Relaxed point defects in Ge2TeS (P21/m)

Each is one defect in a periodic cell, named by the atoms that it adds and removes. Nearby atoms may have rearranged, and its site needn't be the most stable one. Unless it was free, the lattice is the bulk crystal's, which may come from another functional.

Co in place of one Ge atom (CoGe23S12Te12, charge -2, atomic moments summing to 1.1 μB), relaxed in r2SCAN:
48
Lattice="4.8195 0 8.3683 7.1416 0 -8.4684 0 12.0481 0" pbc="T T T"
S 5.981 1.597 -5.659
Co 6.854 11.615 -5.694
S 5.905 8.455 -5.298
S 6.026 4.985 -5.191
Ge 8.072 9.535 -4.834
Ge 5.008 10.517 -4.472
Ge 8.197 4.947 -4.166
Ge 5.323 3.049 -3.849
Ge 5.235 6.763 -3.732
S 7.053 11.13 -3.483
S 7.464 3.12 -2.782
S 7.423 6.78 -2.744
Te 10.637 5.177 -1.6
Te 4.578 0.981 -1.224
Te 4.506 5.007 -1.185
Te 4.593 9.075 -1.216
Te 10.463 0.973 -0.966
Te 10.586 9.161 -0.951
Ge 7.256 4.971 -0.88
Ge 1.304 1.225 -0.758
Ge 1.41 5.098 -0.745
Ge 7.299 8.977 -0.698
Ge 7.273 1.109 -0.604
Ge 1.426 9.084 -0.626
Ge 4.369 2.983 0.647
Ge 10.337 6.995 0.617
Ge 4.408 7.108 0.652
Ge 4.534 11.116 0.799
Ge 10.193 2.961 0.875
Ge 10.261 11.112 0.899
Te 1.605 11.294 1.104
Te 1.615 3.126 1.154
Te 1.65 7.095 1.21
Te 7.572 7.094 1.161
Te 7.499 11.067 1.234
Te 7.405 2.974 1.355
S 4.61 0.898 2.939
S 4.649 9.202 2.918
S 4.661 5.186 3.088
Ge 6.845 0.987 3.672
Ge 6.869 9.186 3.778
Ge 6.943 5.198 3.877
Ge 3.995 11.037 4.346
Ge 4.088 3.378 4.599
Ge 3.986 6.995 4.656
S 6.355 3.198 5.214
S 6.271 7.17 5.286
S 6.203 11.042 5.27

Co in place of one Ge atom (CoGe23S12Te12, atomic moments summing to 2.7 μB), loosely relaxed in r2SCAN:
48
Lattice="4.8195 0 8.3683 7.1416 0 -8.4684 0 12.0481 0" pbc="T T T"
S 5.755 9.037 -5.455
S 5.52 1.015 -5.408
S 5.75 5.039 -5.443
Ge 7.831 0.974 -4.604
Ge 7.946 4.959 -4.523
Ge 7.954 9.064 -4.535
Ge 4.992 3.158 -4.005
Ge 5.103 7.078 -4.006
Ge 4.992 10.967 -4.011
S 7.202 2.992 -3.18
S 7.205 11.079 -3.183
S 7.294 7.057 -3.134
Te 10.414 1.034 -1.468
Te 4.434 0.997 -1.381
Te 4.434 5.01 -1.3
Te 10.342 5.021 -1.343
Te 4.439 9.049 -1.296
Te 10.337 9.03 -1.346
Ge 1.57 0.983 -0.861
Ge 1.619 5.03 -0.692
Ge 1.634 8.987 -0.723
Ge 7.517 4.949 -0.574
Ge 7.543 9.063 -0.577
Ge 10.709 3.032 0.431
Ge 10.703 11.083 0.385
Ge 4.651 2.967 0.546
Ge 10.623 7.051 0.543
Ge 4.628 7.055 0.585
Ge 4.69 11.154 0.559
Co 9.182 0.977 0.946
Te 1.429 3.007 1.173
Te 1.448 7.04 1.18
Te 7.398 7.028 1.231
Te 1.415 11.063 1.155
Te 7.358 2.978 1.298
Te 7.379 11.045 1.308
S 4.471 0.971 3
S 4.615 5.026 3.014
S 4.625 9.01 3.033
Ge 6.693 0.961 3.813
Ge 6.861 4.894 3.831
Ge 6.852 9.027 3.873
Ge 3.892 3.091 4.405
Ge 3.904 11 4.429
Ge 3.998 7.031 4.465
S 6.093 3 5.269
S 6.183 7.015 5.303
S 6.109 11.042 5.295

Co in place of one Ge atom (CoGe23S12Te12, charge +2, atomic moments summing to 0.9 μB), loosely relaxed in r2SCAN:
48
Lattice="4.8195 0 8.3683 7.1416 0 -8.4684 0 12.0481 0" pbc="T T T"
S 5.464 1.004 -5.465
S 5.755 5.055 -5.476
S 5.783 9.012 -5.508
Ge 7.81 0.968 -4.595
Ge 7.93 4.929 -4.5
Ge 7.945 9.058 -4.476
Ge 4.926 3.142 -4.112
Ge 4.935 10.922 -4.096
Ge 5.099 7.059 -4.018
S 7.105 2.937 -3.204
S 7.11 11.081 -3.188
S 7.278 7.044 -3.113
Te 10.108 1.027 -1.699
Te 4.444 1.016 -1.332
Te 4.414 9.067 -1.265
Te 4.388 5.025 -1.221
Te 10.306 4.961 -1.226
Te 10.23 9.099 -1.206
Ge 1.68 0.956 -0.98
Ge 1.673 8.947 -0.729
Ge 1.634 5.049 -0.649
Ge 7.583 4.929 -0.526
Ge 7.539 9.109 -0.478
Ge 10.787 2.781 0.197
Ge 10.802 11.315 0.167
Ge 4.667 2.966 0.627
Ge 4.663 7.075 0.608
Ge 4.708 11.191 0.612
Ge 10.639 7.053 0.728
Co 9.39 0.998 0.889
Te 1.399 11.078 1.098
Te 1.381 2.956 1.162
Te 1.464 7.037 1.23
Te 7.483 2.857 1.254
Te 7.39 7.027 1.288
Te 7.511 11.191 1.302
S 4.454 0.966 3.017
S 4.622 5.037 3.006
S 4.628 9.018 3.072
Ge 6.689 0.988 3.785
Ge 6.871 4.934 3.865
Ge 6.871 8.956 3.901
Ge 3.913 3.114 4.414
Ge 4.005 7.021 4.461
Ge 3.969 10.992 4.477
S 6.115 3.018 5.282
S 6.204 6.984 5.326
S 6.189 11.053 5.319

Co in place of one Ge atom (CoGe23S12Te12, charge +1), relaxed in HSE06:
48
Lattice="4.8195 0 8.3683 7.1416 0 -8.4684 0 12.0481 0" pbc="T T T"
S 5.769 9.015 -5.49
S 5.416 1.004 -5.412
S 5.733 5.07 -5.438
Ge 7.757 0.983 -4.603
Ge 7.905 4.945 -4.499
Ge 7.925 9.092 -4.494
Ge 4.89 3.171 -4.078
Ge 4.885 10.951 -4.093
Ge 5.083 7.089 -4.006
S 7.083 2.967 -3.215
S 7.081 11.094 -3.213
S 7.273 7.073 -3.134
Te 10.108 1.026 -1.696
Te 4.421 0.99 -1.339
Te 10.282 4.942 -1.172
Te 4.409 4.997 -1.218
Te 4.438 9.044 -1.221
Te 10.282 9.142 -1.156
Ge 1.648 0.968 -1.009
Ge 1.643 5.055 -0.695
Ge 1.671 8.943 -0.736
Ge 7.538 4.939 -0.517
Ge 7.526 9.103 -0.509
Ge 10.794 2.775 0.213
Ge 10.822 11.338 0.192
Ge 4.688 2.937 0.619
Ge 4.717 11.168 0.622
Ge 4.643 7.056 0.652
Ge 10.634 7.083 0.729
Co 9.389 1.006 0.895
Te 1.378 2.968 1.117
Te 1.408 11.092 1.075
Te 1.446 7.042 1.208
Te 7.485 2.886 1.263
Te 7.388 7.042 1.287
Te 7.503 11.17 1.302
S 4.449 0.971 3.042
S 4.642 5.039 3.002
S 4.667 8.978 3.046
Ge 6.694 0.947 3.786
Ge 6.889 4.899 3.837
Ge 6.9 8.962 3.879
Ge 3.917 3.118 4.409
Ge 4.044 7.017 4.454
Ge 3.954 10.968 4.463
S 6.115 3.026 5.27
S 6.238 6.99 5.301
S 6.165 11.04 5.297

Co in place of one Ge atom (CoGe23S12Te12, atomic moments summing to 2.7 μB), relaxed in HSE06:
48
Lattice="4.8195 0 8.3683 7.1416 0 -8.4684 0 12.0481 0" pbc="T T T"
S 5.513 1.012 -5.374
S 5.757 5.043 -5.427
S 5.76 9.022 -5.445
Ge 7.823 0.972 -4.6
Ge 7.944 4.949 -4.511
Ge 7.949 9.06 -4.531
Ge 4.987 3.161 -3.998
Ge 5.104 7.074 -3.99
Ge 4.983 10.965 -4.013
S 7.194 2.991 -3.18
S 7.196 11.074 -3.2
S 7.302 7.052 -3.133
Te 10.444 1.023 -1.472
Te 4.432 0.995 -1.36
Te 4.431 5.007 -1.282
Te 10.339 5.022 -1.338
Te 4.438 9.044 -1.279
Te 10.345 9.02 -1.339
Ge 1.565 0.988 -0.856
Ge 1.619 5.034 -0.721
Ge 1.627 8.984 -0.742
Ge 7.519 4.965 -0.597
Ge 7.54 9.061 -0.593
Ge 10.736 3.061 0.428
Ge 10.719 11.046 0.382
Ge 4.645 2.974 0.563
Ge 10.623 7.048 0.554
Ge 4.628 7.056 0.594
Ge 4.675 11.139 0.575
Co 9.101 0.99 0.946
Te 1.439 3.029 1.147
Te 1.419 11.048 1.132
Te 1.439 7.041 1.157
Te 7.388 7.033 1.208
Te 7.355 3.051 1.311
Te 7.374 10.986 1.338
S 4.484 0.975 2.988
S 4.628 5.025 3.011
S 4.636 9.006 3.025
Ge 6.703 0.957 3.809
Ge 6.858 4.907 3.844
Ge 6.854 9.028 3.874
Ge 3.904 3.084 4.396
Ge 3.912 11.011 4.414
Ge 4.011 7.034 4.456
S 6.098 2.994 5.261
S 6.185 7.022 5.308
S 6.11 11.054 5.278

Co in place of one Ge atom (CoGe23S12Te12, charge -1, atomic moments summing to 1.9 μB), relaxed in HSE06:
48
Lattice="4.8195 0 8.3683 7.1416 0 -8.4684 0 12.0481 0" pbc="T T T"
S 5.733 5.022 -5.413
S 5.738 9.03 -5.445
S 5.435 1.018 -5.244
Ge 7.758 0.976 -4.568
Ge 7.928 9.057 -4.552
Ge 7.924 4.949 -4.523
Ge 5.107 7.071 -4.013
Ge 4.964 3.146 -3.904
Ge 4.958 11.001 -3.92
S 7.193 11.062 -3.17
S 7.19 3.009 -3.139
S 7.302 7.049 -3.149
Te 10.407 0.991 -1.679
Te 4.445 0.997 -1.364
Te 10.336 4.991 -1.307
Te 10.355 9.031 -1.295
Te 4.441 5.03 -1.247
Te 4.461 9.016 -1.237
Ge 1.582 0.97 -0.937
Ge 1.624 5.038 -0.742
Ge 1.633 8.986 -0.737
Ge 7.521 4.971 -0.572
Ge 7.536 9.092 -0.558
Ge 10.715 2.908 0.316
Ge 10.688 11.167 0.313
Ge 4.64 2.988 0.574
Ge 10.641 7.047 0.589
Ge 4.678 11.129 0.58
Ge 4.649 7.067 0.671
Co 9.16 1.015 1.049
Te 1.419 3.009 1.08
Te 1.394 11.07 1.088
Te 1.444 7.039 1.155
Te 7.413 7.045 1.242
Te 7.349 3.024 1.293
Te 7.363 11.053 1.327
S 4.508 0.99 2.983
S 4.635 5.019 2.991
S 4.639 8.984 2.993
Ge 6.74 0.935 3.795
Ge 6.876 4.853 3.765
Ge 6.854 9.016 3.816
Ge 3.931 3.03 4.422
Ge 4.032 7.04 4.435
Ge 3.927 11.115 4.459
S 6.135 2.987 5.251
S 6.199 7.035 5.28
S 6.135 11.05 5.265

Co in place of one Ge atom (CoGe23S12Te12, charge -2, atomic moments summing to 1.5 μB), relaxed in HSE06:
48
Lattice="4.8195 0 8.3683 7.1416 0 -8.4684 0 12.0481 0" pbc="T T T"
S 5.714 1.044 -5.372
Ge 8.121 0.996 -5.4
S 5.786 9.085 -5.261
S 5.812 4.955 -5.247
Ge 8.02 4.921 -4.309
Ge 7.968 9.173 -4.329
Ge 5.103 3.069 -3.878
Ge 5.102 11.158 -3.935
Ge 5.172 7.062 -3.805
Co 8.154 1.031 -2.964
S 7.363 7.031 -2.95
S 7.223 10.961 -2.877
S 7.289 3.146 -2.837
Te 10.43 0.964 -1.557
Te 4.39 5.064 -1.263
Te 10.263 5.01 -1.233
Te 10.239 9.016 -1.222
Te 4.425 0.965 -1.106
Te 4.372 9.019 -1.128
Ge 1.564 5.207 -0.96
Ge 1.558 8.763 -0.926
Ge 1.609 0.983 -0.767
Ge 7.415 4.939 -0.574
Ge 7.44 8.979 -0.522
Ge 10.54 2.927 0.479
Ge 10.465 11.142 0.488
Ge 10.544 7.043 0.616
Ge 4.59 3.083 0.688
Ge 4.597 7.052 0.747
Ge 4.547 11.056 0.812
Te 1.37 7.019 1.111
Te 1.293 3.001 1.24
Te 1.237 11.014 1.166
Te 7.285 2.976 1.331
Te 7.347 6.983 1.309
Te 7.234 10.979 1.392
S 4.433 1.124 3.041
S 4.76 5.009 3.188
S 4.668 8.817 3.166
Ge 6.902 9.331 3.62
Ge 7.074 4.579 3.678
Ge 6.867 1.02 3.772
Ge 3.95 3.065 4.535
Ge 3.933 11.359 4.586
Ge 4.189 6.957 4.657
S 6.229 11.186 5.215
S 6.27 2.881 5.263
S 6.366 6.926 5.667

Co in place of one Ge atom (CoGe23S12Te12, charge -3), relaxed in HSE06:
48
Lattice="4.8195 0 8.3683 7.1416 0 -8.4684 0 12.0481 0" pbc="T T T"
S 5.573 9.459 -5.707
S 5.963 1.003 -5.397
S 6.061 4.733 -4.999
Ge 7.75 9.137 -4.817
Ge 8.121 0.73 -4.362
Ge 4.726 6.558 -4.24
Ge 5.053 11.23 -4.052
Ge 5.231 2.778 -3.784
Ge 8.007 5.481 -3.727
S 6.832 7.493 -3.29
S 7.267 10.919 -3.153
S 7.409 2.523 -2.849
Te 4.204 5.345 -1.803
Te 10.663 0.89 -1.646
Ge 7.64 4.731 -1.263
Te 10.421 4.974 -1.207
Te 4.897 0.988 -1.11
Te 10.275 8.907 -1.087
Te 4.354 9.182 -1.066
Ge 1.498 5.084 -1.017
Ge 1.501 0.956 -0.889
Co 7.05 2.611 -0.688
Ge 1.567 9.023 -0.625
Ge 7.472 8.962 -0.533
Ge 5.078 3.414 0.135
Ge 10.745 2.81 0.431
Te 7.263 6.619 0.737
Ge 10.628 6.999 0.743
Ge 4.529 7.137 0.714
Ge 10.554 10.97 0.713
Ge 4.664 11.139 0.84
Te 1.474 2.943 0.989
Te 1.367 6.976 1.195
Te 1.356 11.094 1.155
Te 7.297 10.799 1.573
Te 7.659 2.946 1.724
S 4.556 8.577 2.783
S 4.678 1.165 3.091
S 4.556 5.015 3.067
Ge 6.983 1.17 3.645
Ge 6.729 8.983 3.686
Ge 6.813 5.124 3.895
Ge 3.857 6.86 4.442
Ge 3.967 11.39 4.493
Ge 4.003 3.103 4.624
S 6.058 10.701 5.194
S 6.262 3.22 5.345
S 6.001 6.875 5.457

Co in place of one Ge atom (CoGe23S12Te12, charge +2, atomic moments summing to 1.1 μB), loosely relaxed in HSE06:
48
Lattice="4.8195 0 8.3683 7.1416 0 -8.4684 0 12.0481 0" pbc="T T T"
S 5.76 5.061 -5.465
S 5.78 8.99 -5.491
S 5.457 1.017 -5.357
Ge 7.766 0.971 -4.559
Ge 7.932 4.942 -4.502
Ge 7.94 9.052 -4.475
Ge 4.938 3.135 -4.054
Ge 4.931 10.929 -4.054
Ge 5.106 7.051 -4.014
S 7.128 2.984 -3.174
S 7.111 11.051 -3.175
S 7.286 7.038 -3.117
Te 10.287 1.008 -1.691
Te 4.434 1.023 -1.318
Te 4.397 5.033 -1.199
Te 10.308 4.976 -1.241
Te 4.406 9.062 -1.248
Te 10.193 9.072 -1.199
Ge 1.651 0.957 -0.989
Ge 1.664 8.928 -0.756
Ge 1.621 5.051 -0.68
Ge 7.564 4.936 -0.559
Ge 7.497 9.093 -0.471
Ge 10.776 2.839 0.2
Ge 10.781 11.239 0.182
Ge 4.659 2.957 0.641
Ge 4.685 7.073 0.591
Ge 4.686 11.215 0.626
Ge 10.623 7.041 0.753
Co 9.299 1.01 0.92
Te 1.361 2.964 1.122
Te 1.385 11.057 1.053
Te 1.518 7.033 1.195
Te 7.442 2.931 1.266
Te 7.433 7.006 1.295
Te 7.453 11.138 1.329
S 4.497 0.962 2.984
S 4.644 5.066 2.982
S 4.648 8.995 3.04
Ge 6.722 0.978 3.802
Ge 6.88 4.94 3.852
Ge 6.888 8.981 3.873
Ge 3.925 3.111 4.366
Ge 4.024 7.027 4.439
Ge 3.98 11.01 4.431
S 6.098 3.026 5.261
S 6.212 6.994 5.319
S 6.179 11.047 5.289

Co in place of one Ge atom (CoGe23S12Te12, charge +3), loosely relaxed in HSE06:
48
Lattice="4.8195 0 8.3683 7.1416 0 -8.4684 0 12.0481 0" pbc="T T T"
S 5.47 9.482 -5.476
S 6.131 1.026 -5.28
S 6.08 4.751 -5.116
Ge 7.747 9.054 -4.956
Ge 8.182 5.634 -4.567
Ge 8.264 0.864 -4.144
Ge 4.873 6.454 -4.035
Ge 5.136 11.422 -3.864
Ge 5.325 2.735 -3.655
S 7.075 7.356 -3.358
S 7.275 11.343 -2.651
S 7.473 2.54 -2.591
Te 4.422 5.078 -1.57
Te 10.853 0.922 -1.356
Te 10.402 5.141 -1.44
Te 4.659 1 -1.273
Te 4.178 8.913 -1.195
Ge 7.519 4.831 -1.056
Co 7.231 0.953 -1.036
Ge 1.537 4.883 -1.028
Te 10.161 9.034 -1.004
Ge 1.638 1.08 -0.796
Ge 7.419 8.958 -0.628
Ge 1.497 9.149 -0.426
Ge 10.768 3.091 0.342
Ge 4.669 3.135 0.365
Ge 4.507 6.866 0.585
Te 7.378 2.839 0.736
Ge 10.398 6.944 0.678
Ge 4.508 10.523 0.878
Te 1.485 3.135 1.033
Te 7.23 6.869 1.038
Ge 10.044 10.874 0.978
Te 7.25 11.318 1.006
Te 1.945 11.264 1.258
Te 1.159 7.179 1.429
S 4.43 9.118 2.71
S 4.581 4.943 3.112
S 4.844 1.178 3.196
Ge 6.687 8.927 3.502
Ge 7.087 0.67 3.851
Ge 6.846 5.227 3.851
Ge 3.786 6.658 4.493
Ge 4.002 11.384 4.478
Ge 4.118 2.972 4.749
S 6.062 7.169 5.091
S 6.28 10.889 5.101
S 6.378 3.331 5.481

Fe in place of one Ge atom (FeGe23S12Te12), loosely relaxed in r2SCAN:
48
Lattice="4.8195 0 8.3683 7.1416 0 -8.4684 0 12.0481 0" pbc="T T T"
S 5.808 4.969 -5.467
S 5.875 9.046 -5.477
S 6.581 1.035 -4.738
Ge 8.049 5.08 -4.737
Ge 8.109 8.822 -4.718
Ge 5.158 7.075 -4.158
Ge 5.36 2.979 -3.863
Ge 5.438 11.156 -3.824
S 7.368 7.008 -3.251
S 7.484 3.278 -2.85
S 7.562 10.776 -2.888
Fe 7.751 1.023 -2.79
Te 10.072 1.026 -1.707
Te 10.514 5.049 -1.358
Te 10.568 9.061 -1.353
Te 4.558 8.992 -1.306
Te 4.303 1.015 -1.234
Te 4.465 5.041 -1.216
Ge 1.467 0.907 -0.88
Ge 7.29 4.882 -0.881
Ge 7.357 9.171 -0.922
Ge 7.01 0.983 -0.675
Ge 1.344 4.933 -0.621
Ge 1.401 9.009 -0.598
Ge 10.311 2.967 0.311
Ge 10.295 11.168 0.303
Ge 10.626 7.087 0.592
Ge 4.26 10.925 0.606
Ge 4.165 3.154 0.7
Ge 4.689 7.073 0.674
Te 7.526 2.973 0.993
Te 7.554 11.083 1.004
Te 1.448 2.975 1.204
Te 1.536 11.049 1.178
Te 1.47 6.995 1.297
Te 7.44 6.996 1.379
S 4.596 4.989 2.934
S 4.598 1.017 3.041
S 4.694 9.081 2.991
Ge 6.953 8.728 3.648
Ge 6.85 5.169 3.652
Ge 6.842 1.04 3.922
Ge 3.939 7.105 4.263
Ge 4.058 2.998 4.541
Ge 4.102 11.163 4.568
S 6.155 6.987 5.167
S 6.252 2.937 5.384
S 6.291 11.229 5.42

Fe in place of one Ge atom (FeGe23S12Te12, charge +2, atomic moments summing to 3.7 μB), loosely relaxed in r2SCAN:
48
Lattice="4.8195 0 8.3683 7.1416 0 -8.4684 0 12.0481 0" pbc="T T T"
S 5.757 4.866 -5.373
S 5.861 1.012 -5.34
S 5.799 9.153 -5.335
Ge 8.006 5.185 -4.822
Ge 8.043 8.854 -4.684
Ge 8.08 1.001 -4.418
Ge 5.114 7.133 -4.008
Ge 5.236 2.92 -3.855
Ge 5.221 11.183 -3.846
S 7.369 7.017 -3.255
S 7.413 11.275 -2.896
S 7.4 2.738 -2.812
Te 4.527 9 -1.366
Te 4.474 0.982 -1.272
Te 10.45 1.016 -1.335
Te 4.434 5.04 -1.275
Te 10.457 5.047 -1.259
Te 10.505 9.007 -1.311
Fe 7.215 0.988 -1.2
Ge 1.369 0.861 -0.832
Ge 7.506 4.968 -0.66
Ge 7.336 9.072 -0.72
Ge 1.328 9.033 -0.572
Ge 1.474 4.973 -0.518
Ge 10.269 11.035 0.514
Ge 4.632 3.09 0.571
Ge 10.632 3.095 0.637
Ge 4.614 7.055 0.589
Ge 10.48 7.058 0.603
Ge 4.378 10.968 0.561
Te 7.454 11.248 0.888
Te 7.385 2.856 0.997
Te 1.434 2.957 1.229
Te 7.425 7.055 1.184
Te 1.561 11.046 1.196
Te 1.407 7.014 1.416
S 4.618 4.984 2.921
S 4.647 9.06 3.026
S 4.668 0.988 3.056
Ge 6.827 5.004 3.8
Ge 6.882 1.028 3.922
Ge 6.842 8.893 3.869
Ge 3.944 7.05 4.299
Ge 3.997 3.001 4.425
Ge 4.041 11.144 4.543
S 6.13 6.973 5.223
S 6.22 3.038 5.294
S 6.26 11.08 5.391

Fe in place of one Ge atom (FeGe23S12Te12, charge -2), loosely relaxed in r2SCAN:
48
Lattice="4.8195 0 8.3683 7.1416 0 -8.4684 0 12.0481 0" pbc="T T T"
S 5.804 8.735 -5.602
S 5.943 4.924 -5.532
Ge 8.071 8.712 -4.86
S 6.268 1.153 -4.842
Ge 8.179 4.975 -4.664
Ge 5.222 6.841 -4.124
Ge 5.232 3.189 -3.893
Ge 5.275 11.531 -3.543
S 7.447 6.931 -3.263
S 7.463 10.782 -3.067
Fe 7.399 1.036 -2.912
S 7.401 3.294 -2.924
Te 9.697 0.971 -2.039
Te 10.814 4.997 -1.477
Te 4.584 8.997 -1.261
Te 3.567 0.901 -1.213
Te 4.699 4.946 -1.156
Te 10.685 9.132 -1.171
Ge 7.351 9.289 -1.1
Ge 6.642 1.161 -0.76
Ge 7.445 4.981 -0.82
Ge 1.518 4.868 -0.577
Ge 1.462 9.04 -0.432
Ge 0.924 0.934 -0.303
Ge 10.499 2.696 -0.053
Ge 10.259 11.47 0.127
Ge 4.509 2.769 0.553
Ge 4.35 11.02 0.646
Ge 4.706 7.094 0.762
Ge 10.508 7.24 0.816
Te 7.56 11.173 0.822
Te 7.942 2.952 0.882
Te 1.737 2.994 1.377
Te 1.711 6.925 1.374
Te 7.644 7.032 1.447
Te 1.68 10.956 1.489
S 4.644 8.905 2.856
S 4.601 0.991 3.014
S 4.846 5.063 2.987
Ge 6.864 8.991 3.629
Ge 7.125 5.364 3.676
Ge 6.782 0.942 4.081
Ge 4.107 6.965 4.35
Ge 3.87 11.184 4.398
Ge 4.04 3.17 4.531
S 6.361 7.149 5.177
S 6.003 11.085 5.358
S 6.099 2.75 5.491

Fe in place of one Ge atom (FeGe23S12Te12, charge -1, atomic moments summing to 2.9 μB), loosely relaxed in r2SCAN:
48
Lattice="4.8195 0 8.3683 7.1416 0 -8.4684 0 12.0481 0" pbc="T T T"
S 5.675 5.148 -5.731
S 5.803 8.946 -5.615
S 5.917 1.023 -5.141
Ge 7.881 5.094 -4.889
Ge 7.988 8.835 -4.759
Ge 5.049 7.114 -4.285
Ge 5.107 2.842 -3.801
Ge 5.128 11.255 -3.814
S 7.247 6.991 -3.344
S 7.367 3.288 -3.001
S 7.432 10.81 -2.99
Fe 6.657 1.038 -2.79
Te 10.469 8.989 -1.525
Te 10.434 4.956 -1.352
Te 4.43 1.031 -1.348
Te 10.492 1.019 -1.282
Te 4.449 8.955 -1.319
Te 4.423 5.046 -1.129
Ge 7.442 9.271 -1.099
Ge 7.604 4.812 -0.969
Ge 1.453 0.957 -0.948
Ge 1.545 9.071 -0.693
Ge 7.802 1.008 -0.637
Ge 1.661 4.891 -0.604
Ge 10.71 10.951 0.4
Ge 4.627 11.02 0.461
Ge 10.696 3.155 0.637
Ge 10.621 6.996 0.57
Ge 4.627 7.093 0.723
Ge 4.683 3.172 0.807
Te 7.454 11.038 1.011
Te 7.506 3.026 1.087
Te 1.463 11.027 1.142
Te 1.452 2.959 1.233
Te 1.416 7.021 1.208
Te 7.336 6.994 1.406
S 4.569 4.773 2.893
S 4.627 0.955 3.054
S 4.647 9.173 3.104
Ge 6.802 5.17 3.552
Ge 6.942 8.733 3.694
Ge 6.837 1 3.977
Ge 4.021 2.938 4.497
Ge 3.884 7.389 4.502
Ge 4.031 11.147 4.648
S 6.122 6.972 5.153
S 6.212 2.859 5.414
S 6.239 11.188 5.491

Fe in place of one Ge atom (FeGe23S12Te12, charge +1, atomic moments summing to 4.4 μB), relaxed in r2SCAN:
48
Lattice="4.8195 0 8.3683 7.1416 0 -8.4684 0 12.0481 0" pbc="T T T"
S 5.761 4.874 -5.403
S 5.886 1.006 -5.33
S 5.828 9.166 -5.327
Ge 7.999 5.194 -4.85
Ge 8.067 8.832 -4.697
Ge 8.095 1.018 -4.372
Ge 5.111 7.166 -4.024
Ge 5.22 2.908 -3.865
Ge 5.232 11.2 -3.82
S 7.365 7.003 -3.268
S 7.372 2.765 -2.805
S 7.415 11.288 -2.849
Te 10.429 1.029 -1.356
Te 4.521 8.989 -1.37
Te 4.428 0.99 -1.299
Te 4.421 5.024 -1.28
Te 10.443 5.045 -1.268
Te 10.498 9.007 -1.328
Fe 7.197 0.992 -1.156
Ge 1.346 0.919 -0.837
Ge 7.542 4.969 -0.657
Ge 7.338 9.011 -0.667
Ge 1.323 9.044 -0.588
Ge 1.527 4.968 -0.544
Ge 4.362 10.969 0.525
Ge 10.231 11.038 0.483
Ge 4.652 3.082 0.576
Ge 10.652 3.109 0.641
Ge 4.64 7.037 0.587
Ge 10.49 7.056 0.592
Te 7.453 11.185 0.929
Te 7.411 2.851 0.962
Te 1.456 2.971 1.215
Te 7.426 7.014 1.247
Te 1.562 11.056 1.183
Te 1.413 7.024 1.42
S 4.589 4.974 2.93
S 4.638 9.059 3.009
S 4.674 0.991 3.084
Ge 6.806 5.029 3.763
Ge 6.842 8.891 3.833
Ge 6.894 1.02 3.936
Ge 3.929 7.07 4.298
Ge 3.992 2.988 4.458
Ge 4.043 11.148 4.574
S 6.124 6.978 5.203
S 6.216 3.038 5.315
S 6.267 11.057 5.384

Fe in place of one Ge atom (FeGe23S12Te12, charge +4, atomic moments summing to 2.4 μB), relaxed in r2SCAN:
48
Lattice="4.8195 0 8.3683 7.1416 0 -8.4684 0 12.0481 0" pbc="T T T"
S 5.84 9.039 -5.362
S 5.858 0.992 -5.306
S 5.859 4.89 -5.337
Ge 8.098 5.145 -4.695
Ge 8.095 8.81 -4.732
Ge 8.063 0.966 -4.36
Ge 5.208 6.994 -4.002
Ge 5.232 2.932 -3.851
Ge 5.233 11.127 -3.876
S 7.468 6.983 -3.219
S 7.388 2.751 -2.783
S 7.401 11.255 -2.832
Te 4.358 1.02 -1.37
Te 10.392 0.992 -1.361
Te 10.5 5.072 -1.29
Te 4.444 8.974 -1.278
Te 10.54 9.023 -1.264
Fe 7.173 0.992 -1.192
Te 4.541 5.089 -1.245
Ge 1.338 1.058 -1.037
Ge 7.236 9.006 -0.67
Ge 1.327 4.978 -0.587
Ge 7.333 4.987 -0.636
Ge 1.341 8.962 -0.495
Ge 4.45 11.065 0.448
Ge 4.602 3.062 0.532
Ge 10.583 3.053 0.518
Ge 10.611 11.069 0.517
Ge 10.368 7.089 0.672
Ge 4.459 7.098 0.758
Te 7.227 11.21 0.917
Te 7.314 2.838 0.977
Te 1.351 2.938 1.149
Te 7.512 7.04 1.246
Te 1.393 11.076 1.214
Te 1.573 6.955 1.434
S 4.607 9.032 2.941
S 4.703 5.021 3.014
S 4.637 1.053 3.06
Ge 6.828 9.003 3.799
Ge 6.874 0.976 3.879
Ge 6.905 5.14 3.876
Ge 3.993 7.049 4.366
Ge 3.997 11.149 4.429
Ge 4.061 3.029 4.497
S 6.205 7.083 5.246
S 6.211 11.056 5.301
S 6.276 2.97 5.405

Fe in place of one Ge atom (FeGe23S12Te12, charge -4), loosely relaxed in r2SCAN:
48
Lattice="4.8195 0 8.3683 7.1416 0 -8.4684 0 12.0481 0" pbc="T T T"
S 5.777 8.878 -5.58
S 5.76 0.988 -5.51
S 5.854 5.191 -5.52
Ge 7.952 0.914 -4.699
Ge 7.919 8.961 -4.692
Ge 7.974 5.062 -4.564
Ge 5.114 2.965 -3.868
Ge 5.083 6.953 -3.866
Ge 5.069 11.162 -3.948
S 7.329 10.995 -3.264
S 7.366 3.039 -3.217
S 7.323 7.053 -3.103
Te 4.606 1.021 -1.92
Te 4.552 4.946 -1.496
Te 4.476 9.068 -1.408
Te 10.514 1.017 -1.303
Te 10.506 5.055 -1.296
Te 10.423 9.036 -1.27
Ge 1.379 0.997 -0.795
Ge 1.432 4.961 -0.713
Ge 1.574 9.047 -0.712
Ge 7.361 4.849 -0.585
Ge 7.485 9.14 -0.523
Fe 6.233 0.953 -0.01
Ge 4.576 7.014 0.328
Ge 4.842 2.549 0.617
Ge 10.642 3.099 0.631
Ge 10.639 11.043 0.626
Ge 4.845 11.423 0.616
Ge 10.684 7.129 0.781
Te 1.466 3.012 1.204
Te 1.525 7.036 1.15
Te 7.367 7.01 1.217
Te 1.469 11.052 1.214
Te 7.56 2.892 1.294
Te 7.538 11.101 1.391
S 4.582 5.016 3.107
S 4.505 9.009 3.083
S 4.419 1.035 3.298
Ge 6.749 9.041 3.732
Ge 6.686 1.001 3.846
Ge 6.816 5.061 3.862
Ge 3.958 7.036 4.517
Ge 3.951 3.175 4.735
Ge 3.937 11.068 4.712
S 6.188 7.017 5.31
S 6.209 11.013 5.328
S 6.227 3.062 5.382
